Relaxed structures from a DFT study of Mg on Ga's site at the As core of the 30° Shockley partial in GaAs (F-43m)

They can include metastable forms and reference structures, such as a clean host or a free molecule. Learned potentials proposed many of the starting structures, and made any amorphous part.

The defect in the dipole's cell (As288Ga287Mg, charge -2, net moment 1 μB), relaxed in r2SCAN:
576
Lattice="21.4436 -19.6645 0.9696 20.3312 19.6645 -0.8532 0 0 16.0337" pbc="T T T"
As 12.491 9.407 -0.371
Ga 28.725 10.227 -0.277
As 17.185 6.12 -0.197
As 24.149 6.122 -0.154
Ga 19.504 6.932 -0.158
Ga 26.455 6.938 -0.203
As 19.484 9.388 -0.166
As 26.427 9.387 -0.203
Ga 14.825 10.213 -0.241
Ga 21.8 10.204 -0.156
As 14.853 12.676 -0.208
Ga 24.213 3.671 -0.103
As 21.803 12.658 -0.116
Ga 17.185 13.486 -0.131
Ga 24.115 13.477 -0.139
As 24.134 15.929 -0.059
Ga 15.172 0.367 0.05
As 17.246 15.942 -0.042
Ga 19.576 16.776 -0.011
As 12.957 -0.529 0.12
Ga 26.859 -2.855 0.231
Ga 13.012 -2.935 0.315
As 31.643 -3.581 0.392
Ga 10.734 -6.3 0.484
Ga 31.623 -6.063 0.489
As 10.765 -3.9 0.503
As 8.394 -7.01 0.61
Ga 6.101 -2.903 0.744
Ga 33.999 -2.805 0.861
As 6.095 -0.435 0.94
Ga 3.873 0.442 1.005
As 41.201 -0.425 1.113
Ga 38.92 0.411 1.168
As 4.214 2.885 1.213
As 34.162 -0.363 1.282
Ga 6.589 3.675 1.274
As 6.637 6.14 1.371
Ga 34.489 3.749 1.51
As 34.528 6.189 1.542
Ga 8.981 6.938 1.543
As 11.415 2.779 1.633
Ga 11.327 10.255 1.607
As 32.188 2.998 1.677
As 13.681 6.116 1.701
Ga 29.908 6.998 1.677
As 29.893 9.433 1.703
Ga 13.728 3.648 1.761
Ga 27.676 3.681 1.85
As 27.621 6.135 1.793
Ga 16.006 6.934 1.791
As 15.996 9.395 1.777
As 22.96 9.387 1.844
Ga 18.321 10.208 1.835
Ga 25.27 10.202 1.81
As 25.264 12.65 1.846
As 9.562 -0.647 1.852
As 18.426 2.851 1.889
As 25.38 2.857 1.906
Ga 20.735 3.667 1.908
As 20.677 6.121 1.854
Ga 22.988 6.935 1.851
As 18.337 12.665 1.875
Ga 20.657 13.484 1.899
As 23.222 -0.42 2.041
As 30.043 -0.404 1.953
Ga 11.785 0.348 2.028
Ga 25.518 0.405 2.004
As 20.703 15.94 1.985
Ga 23.019 16.773 1.972
As 16.314 -0.425 2.086
Ga 18.592 0.401 2.054
As 18.725 -16.789 2.213
Ga 21.039 -15.958 2.181
As 21.046 -3.687 2.184
Ga 16.418 -2.876 2.21
Ga 23.355 -2.871 2.186
As 21.107 -13.503 2.254
Ga 16.501 -12.67 2.315
Ga 23.429 -12.685 2.263
As 16.506 -10.223 2.337
As 23.452 -10.228 2.288
Ga 18.814 -9.407 2.291
Ga 25.777 -9.414 2.332
As 18.794 -6.956 2.272
As 25.769 -6.956 2.303
Ga 21.103 -6.139 2.254
As 14.142 -3.745 2.315
As 28.051 -3.675 2.279
Ga 30.372 -2.817 2.317
Ga 14.173 -6.182 2.358
Ga 28.093 -6.131 2.372
Ga 9.566 -3.034 2.444
Ga 32.169 0.657 2.378
As 30.446 -10.249 2.476
Ga 11.884 -9.451 2.47
As 11.875 -7.019 2.497
As 32.792 -6.931 2.53
Ga 7.238 -6.202 2.632
As 7.25 -3.764 2.694
Ga 35.134 -6.149 2.754
As 35.188 -3.691 2.844
Ga 7.482 0.388 2.814
Ga 37.544 -2.89 2.942
As 2.791 -0.426 3.001
Ga 0.522 0.42 3.051
As 37.783 -0.437 3.157
Ga 35.503 0.367 3.251
As 7.795 2.817 3.27
As 35.614 2.856 3.465
Ga 10.182 3.573 3.573
As 10.161 6.067 3.569
Ga 33.38 6.993 3.568
As 12.492 9.403 3.637
Ga 31.082 3.851 3.693
As 31.05 6.264 3.686
Ga 12.49 6.923 3.68
Ga 28.739 10.23 3.729
As 14.927 2.844 3.816
As 28.84 2.865 3.842
As 17.187 6.121 3.813
Ga 26.463 6.951 3.803
As 19.488 9.392 3.841
As 26.433 9.401 3.804
Ga 14.824 10.216 3.769
As 14.845 12.681 3.803
As 21.913 2.853 3.924
Ga 17.245 3.663 3.874
Ga 24.214 3.672 3.904
As 24.157 6.126 3.853
Ga 19.506 6.935 3.851
Ga 21.806 10.21 3.853
As 21.817 12.666 3.89
Ga 17.178 13.486 3.883
Ga 24.132 13.489 3.868
As 24.178 15.944 3.941
Ga 15.092 0.394 4.048
Ga 22.063 0.402 4.037
Ga 28.913 0.384 3.977
As 17.233 15.943 3.979
Ga 19.562 16.774 4.006
As 12.794 -0.45 4.127
As 19.775 -0.42 4.057
As 26.629 -0.418 4.051
As 22.178 -16.783 4.179
Ga 17.577 -15.965 4.235
Ga 24.513 -15.955 4.193
As 17.585 -3.695 4.215
As 24.533 -3.691 4.214
Ga 19.881 -2.871 4.181
Ga 26.848 -2.862 4.248
As 17.641 -13.508 4.302
As 24.584 -13.498 4.271
Ga 19.952 -12.686 4.267
Ga 26.922 -12.691 4.334
As 19.969 -10.23 4.292
As 26.952 -10.225 4.349
Ga 22.285 -9.412 4.289
As 22.269 -6.958 4.267
Ga 17.636 -6.144 4.279
Ga 24.588 -6.144 4.291
Ga 12.954 -2.898 4.287
As 13.052 -10.24 4.45
Ga 15.355 -9.419 4.358
As 15.337 -6.978 4.35
As 29.297 -6.928 4.403
As 31.658 -3.58 4.397
Ga 29.285 -9.404 4.454
Ga 10.695 -6.164 4.49
Ga 31.628 -6.064 4.495
As 10.663 -3.71 4.505
As 8.393 -6.992 4.619
Ga 6.168 -2.899 4.745
Ga 34.038 -2.844 4.855
As 6.363 -0.436 4.86
Ga 32.253 0.653 4.862
Ga 4.062 0.412 4.954
As 41.144 -0.426 5.15
Ga 38.86 0.413 5.215
As 4.247 2.872 5.208
As 34.374 -0.43 5.279
Ga 6.609 3.662 5.275
As 6.649 6.131 5.366
Ga 34.509 3.754 5.489
Ga 8.993 6.919 5.543
As 32.226 2.977 5.641
As 34.536 6.193 5.551
Ga 11.327 10.253 5.614
As 11.396 2.796 5.668
As 13.68 6.115 5.716
Ga 29.903 7.013 5.716
As 29.892 9.448 5.725
Ga 13.724 3.646 5.788
Ga 27.668 3.688 5.828
As 27.617 6.143 5.802
Ga 16.007 6.934 5.801
As 15.998 9.395 5.783
Ga 18.324 10.208 5.842
Ga 25.272 10.206 5.82
As 30.241 -0.347 5.947
As 18.435 2.854 5.901
As 25.374 2.859 5.915
Ga 20.742 3.668 5.918
As 20.68 6.122 5.862
Ga 22.991 6.937 5.856
As 22.962 9.39 5.852
As 18.345 12.665 5.88
As 25.266 12.654 5.859
Ga 20.666 13.488 5.903
As 16.304 -0.422 6.049
Ga 18.59 0.403 6.031
Ga 25.486 0.406 6.042
As 20.722 15.943 5.984
Ga 23.043 16.782 5.968
As 23.202 -0.422 6.066
Ga 11.604 0.366 6.104
As 18.713 -16.788 6.226
Ga 21.032 -15.958 6.195
As 21.046 -3.689 6.199
Ga 16.407 -2.873 6.203
Ga 23.353 -2.873 6.199
As 21.103 -13.502 6.265
Ga 16.508 -12.671 6.323
Ga 23.425 -12.679 6.275
As 23.453 -10.222 6.297
Ga 18.816 -9.407 6.303
Ga 25.779 -9.407 6.34
As 18.794 -6.957 6.286
As 25.777 -6.947 6.31
Ga 14.164 -6.156 6.348
Ga 21.103 -6.141 6.266
As 14.118 -3.709 6.289
As 28.074 -3.653 6.283
Ga 30.4 -2.78 6.315
As 16.51 -10.226 6.352
Ga 28.103 -6.114 6.377
As 30.45 -10.261 6.478
Ga 11.88 -9.433 6.457
As 11.868 -6.997 6.462
As 32.788 -6.932 6.539
Ga 7.239 -6.192 6.65
Ga 9.54 -2.966 6.585
As 7.242 -3.757 6.732
Ga 35.129 -6.148 6.773
As 35.173 -3.689 6.879
As 2.873 -0.418 6.944
Ga 37.525 -2.879 6.962
As 9.583 -0.597 7.034
Ga 0.587 0.417 7.012
Ga 7.41 0.404 6.954
As 37.698 -0.419 7.211
Ga 35.407 0.445 7.339
As 7.769 2.84 7.297
As 35.598 2.902 7.485
Ga 10.166 3.58 7.611
As 10.157 6.074 7.585
Ga 33.373 6.999 7.574
As 12.494 9.407 7.645
Ga 31.083 3.734 7.678
As 31.07 6.185 7.683
Ga 12.486 6.928 7.692
Ga 28.727 10.243 7.74
As 14.94 2.844 7.83
As 28.812 2.889 7.84
As 17.192 6.129 7.822
Ga 26.457 6.945 7.814
As 26.431 9.396 7.814
Ga 14.828 10.214 7.776
As 14.855 12.676 7.808
Ga 28.999 0.445 7.912
As 21.913 2.852 7.937
Ga 17.248 3.672 7.884
Ga 24.215 3.674 7.915
As 24.152 6.126 7.863
Ga 19.511 6.939 7.859
As 19.49 9.395 7.851
Ga 21.807 10.212 7.861
As 21.814 12.667 7.9
Ga 17.187 13.487 7.885
Ga 24.127 13.491 7.878
As 26.701 -0.406 8.03
Ga 15.167 0.392 8.049
As 17.252 15.943 7.974
As 24.162 15.944 7.956
Ga 19.585 16.776 8.005
As 12.907 -0.435 8.074
As 19.741 -0.418 8.063
Ga 22.034 0.4 8.05
As 22.194 -16.785 8.178
Ga 24.528 -15.961 8.19
As 17.565 -3.689 8.22
As 24.544 -3.684 8.221
Ga 19.866 -2.869 8.187
Ga 26.86 -2.854 8.249
Ga 17.579 -15.96 8.252
As 17.641 -13.504 8.315
As 24.591 -13.502 8.27
Ga 19.953 -12.684 8.279
Ga 26.928 -12.698 8.333
As 19.973 -10.228 8.302
Ga 22.289 -9.41 8.299
As 15.319 -6.967 8.349
As 22.276 -6.955 8.277
Ga 17.622 -6.139 8.286
Ga 24.595 -6.139 8.298
Ga 12.961 -2.888 8.295
As 26.953 -10.23 8.352
Ga 15.342 -9.413 8.361
As 29.293 -6.927 8.407
As 31.642 -3.581 8.407
As 13.031 -10.219 8.458
Ga 29.284 -9.401 8.45
Ga 10.733 -6.243 8.505
Ga 31.623 -6.063 8.504
As 10.722 -3.838 8.518
As 8.401 -6.991 8.629
Ga 6.134 -2.867 8.765
Ga 33.999 -2.805 8.877
As 6.223 -0.404 8.944
Ga 3.966 0.423 8.998
As 41.217 -0.425 9.128
Ga 38.932 0.411 9.184
As 4.228 2.879 9.225
As 34.159 -0.363 9.299
Ga 6.594 3.674 9.295
As 6.642 6.143 9.38
Ga 34.488 3.75 9.526
Ga 8.981 6.953 9.54
As 34.528 6.19 9.558
Ga 11.329 10.261 9.621
As 11.412 2.795 9.68
As 32.188 2.998 9.694
As 13.684 6.125 9.722
Ga 29.909 7.005 9.693
As 29.893 9.443 9.719
Ga 13.724 3.658 9.793
As 27.622 6.14 9.81
Ga 16.009 6.94 9.811
As 16 9.401 9.794
Ga 25.272 10.21 9.828
As 18.43 2.855 9.913
As 25.38 2.859 9.924
Ga 20.738 3.67 9.927
Ga 27.677 3.684 9.867
As 20.679 6.124 9.872
Ga 22.989 6.939 9.868
As 22.963 9.391 9.862
Ga 18.324 10.212 9.852
As 18.342 12.67 9.892
As 25.269 12.658 9.864
Ga 20.663 13.489 9.914
As 9.534 -0.595 9.956
As 30.042 -0.404 9.97
Ga 25.518 0.406 10.022
As 20.715 15.944 10.001
Ga 23.036 16.78 9.985
As 16.303 -0.418 10.086
As 23.221 -0.419 10.058
Ga 11.745 0.353 10.068
Ga 18.584 0.404 10.057
As 18.73 -16.79 10.229
Ga 21.044 -15.96 10.197
As 21.045 -3.686 10.201
Ga 16.4 -2.869 10.22
Ga 23.355 -2.87 10.203
As 21.11 -13.504 10.271
Ga 16.501 -12.669 10.332
Ga 23.433 -12.687 10.28
As 23.454 -10.229 10.305
Ga 18.814 -9.405 10.308
Ga 25.78 -9.415 10.346
As 18.793 -6.954 10.288
As 25.77 -6.957 10.319
Ga 21.103 -6.138 10.27
As 14.113 -3.712 10.301
As 28.052 -3.675 10.296
Ga 30.372 -2.817 10.334
As 16.506 -10.221 10.354
Ga 14.159 -6.153 10.359
Ga 28.094 -6.131 10.388
Ga 32.168 0.659 10.395
As 30.446 -10.238 10.479
Ga 11.876 -9.42 10.491
As 11.86 -6.98 10.524
As 32.793 -6.927 10.544
Ga 9.56 -2.942 10.507
Ga 7.241 -6.183 10.652
As 7.26 -3.749 10.72
Ga 35.136 -6.147 10.77
As 35.19 -3.689 10.859
Ga 7.553 0.406 10.933
Ga 37.547 -2.889 10.957
As 2.841 -0.42 11
Ga 0.559 0.417 11.057
As 37.786 -0.436 11.169
Ga 35.505 0.367 11.264
As 7.791 2.855 11.3
As 35.616 2.856 11.479
Ga 10.166 3.652 11.59
As 10.152 6.124 11.567
Ga 33.38 6.996 11.581
Ga 31.082 3.852 11.708
As 31.05 6.266 11.7
Ga 12.49 6.941 11.697
As 12.496 9.418 11.653
Ga 28.741 10.236 11.745
As 14.921 2.844 11.838
As 17.188 6.125 11.832
Ga 26.463 6.954 11.82
As 26.435 9.403 11.821
Ga 14.827 10.225 11.785
As 14.848 12.688 11.819
As 21.913 2.853 11.943
As 28.84 2.865 11.858
Ga 17.234 3.666 11.895
Ga 24.214 3.672 11.922
As 24.158 6.126 11.87
Ga 19.506 6.937 11.868
As 19.489 9.393 11.858
Ga 21.805 10.211 11.869
As 21.816 12.667 11.907
Ga 17.181 13.49 11.899
Ga 24.131 13.49 11.885
Ga 28.912 0.384 11.994
As 17.236 15.946 11.994
As 24.176 15.947 11.964
Ga 19.566 16.776 12.018
As 12.812 -0.43 12.12
As 19.763 -0.417 12.068
As 26.629 -0.419 12.069
Ga 15.081 0.384 12.053
Ga 22.054 0.401 12.051
As 22.186 -16.784 12.194
Ga 24.52 -15.958 12.204
As 17.575 -3.69 12.225
As 24.533 -3.691 12.231
Ga 19.873 -2.869 12.193
Ga 17.579 -15.965 12.251
As 17.643 -13.507 12.318
As 24.59 -13.5 12.286
Ga 19.954 -12.685 12.282
Ga 26.927 -12.69 12.347
As 19.97 -10.229 12.308
Ga 22.286 -9.412 12.305
As 22.269 -6.957 12.284
Ga 17.63 -6.139 12.292
Ga 24.588 -6.145 12.307
Ga 12.955 -2.852 12.291
Ga 26.848 -2.863 12.265
As 26.954 -10.225 12.364
Ga 15.352 -9.407 12.368
As 15.329 -6.964 12.353
As 29.298 -6.928 12.418
As 31.659 -3.579 12.413
As 13.05 -10.235 12.459
Ga 29.287 -9.403 12.466
Ga 10.686 -6.116 12.534
Ga 31.629 -6.063 12.511
As 8.395 -6.986 12.637
As 10.651 -3.652 12.573
Ga 6.167 -2.899 12.765
Ga 34.039 -2.843 12.87
As 6.351 -0.436 12.922
Ga 32.253 0.653 12.877
Ga 4.056 0.415 12.995
As 41.154 -0.423 13.152
Ga 38.867 0.413 13.223
As 4.242 2.876 13.228
As 34.375 -0.429 13.294
Ga 6.599 3.676 13.295
As 6.646 6.141 13.388
Ga 34.51 3.754 13.503
As 11.338 2.864 13.624
As 34.537 6.192 13.562
Ga 8.99 6.936 13.559
Ga 11.328 10.259 13.632
As 32.226 2.977 13.657
As 13.68 6.125 13.73
Ga 29.903 7.01 13.732
As 29.892 9.443 13.74
Ga 13.67 3.655 13.784
Ga 27.668 3.687 13.844
As 27.617 6.141 13.818
Ga 16.004 6.94 13.818
As 15.998 9.4 13.8
Ga 25.267 10.197 13.837
As 18.429 2.851 13.916
As 25.373 2.857 13.932
Ga 20.736 3.666 13.935
As 20.677 6.119 13.879
Ga 22.987 6.933 13.873
As 22.957 9.384 13.869
Ga 18.323 10.209 13.859
As 25.255 12.643 13.877
As 18.343 12.665 13.897
Ga 20.662 13.487 13.919
As 30.241 -0.348 13.964
As 20.713 15.942 14.001
Ga 23.03 16.78 13.985
As 16.3 -0.424 14.065
As 23.196 -0.423 14.081
Ga 18.582 0.399 14.05
Ga 25.482 0.404 14.058
As 18.715 -16.788 14.241
Ga 21.034 -15.958 14.208
As 21.041 -3.688 14.212
Ga 16.404 -2.873 14.219
Ga 23.349 -2.873 14.214
Mg 11.555 0.376 14.203
As 21.105 -13.502 14.28
Ga 16.507 -12.667 14.336
Ga 23.428 -12.68 14.288
As 23.454 -10.223 14.313
Ga 18.816 -9.405 14.317
As 18.791 -6.954 14.299
As 25.778 -6.948 14.327
Ga 21.101 -6.14 14.281
As 14.117 -3.71 14.294
As 28.075 -3.655 14.3
Ga 30.4 -2.781 14.332
As 16.508 -10.22 14.363
Ga 25.782 -9.408 14.357
Ga 14.167 -6.152 14.36
Ga 28.105 -6.117 14.395
As 30.449 -10.25 14.497
Ga 11.882 -9.441 14.468
As 11.874 -7.008 14.471
As 32.789 -6.928 14.557
Ga 7.228 -6.215 14.665
Ga 9.507 -2.976 14.7
Ga 35.13 -6.146 14.79
As 7.219 -3.784 14.755
As 35.174 -3.686 14.895
Ga 37.525 -2.877 14.977
As 2.842 -0.417 14.966
Ga 0.564 0.419 15.029
Ga 7.307 0.389 15.047
As 37.701 -0.418 15.221
As 7.745 2.831 15.315
As 9.454 -0.616 15.397
Ga 35.409 0.446 15.352
As 35.598 2.903 15.5
Ga 10.149 3.605 15.581
As 10.144 6.091 15.611
Ga 33.375 6.99 15.587
Ga 31.084 3.731 15.694
As 31.07 6.181 15.699
Ga 12.481 6.928 15.704
As 14.917 2.823 15.826
Ga 28.998 0.443 15.928
As 28.811 2.887 15.856
Ga 17.226 3.66 15.893
As 26.699 -0.407 16.045
As 21.911 2.85 15.952
As 19.738 -0.419 16.083
Ga 22.03 0.397 16.068
As 22.187 -16.784 16.196
Ga 24.52 -15.957 16.206
As 17.567 -3.691 16.235
As 24.542 -3.684 16.237
Ga 19.867 -2.87 16.204
Ga 17.578 -15.959 16.266
As 17.64 -13.502 16.329
As 24.589 -13.499 16.289
Ga 19.953 -12.683 16.293
As 19.972 -10.227 16.317
Ga 22.288 -9.41 16.314
As 22.274 -6.954 16.291
Ga 17.624 -6.141 16.303
Ga 24.594 -6.139 16.314
Ga 26.927 -12.695 16.354
As 26.953 -10.228 16.374
Ga 15.344 -9.414 16.376
As 15.321 -6.968 16.363
As 29.294 -6.929 16.429
As 13.036 -10.231 16.467
Ga 29.285 -9.404 16.475
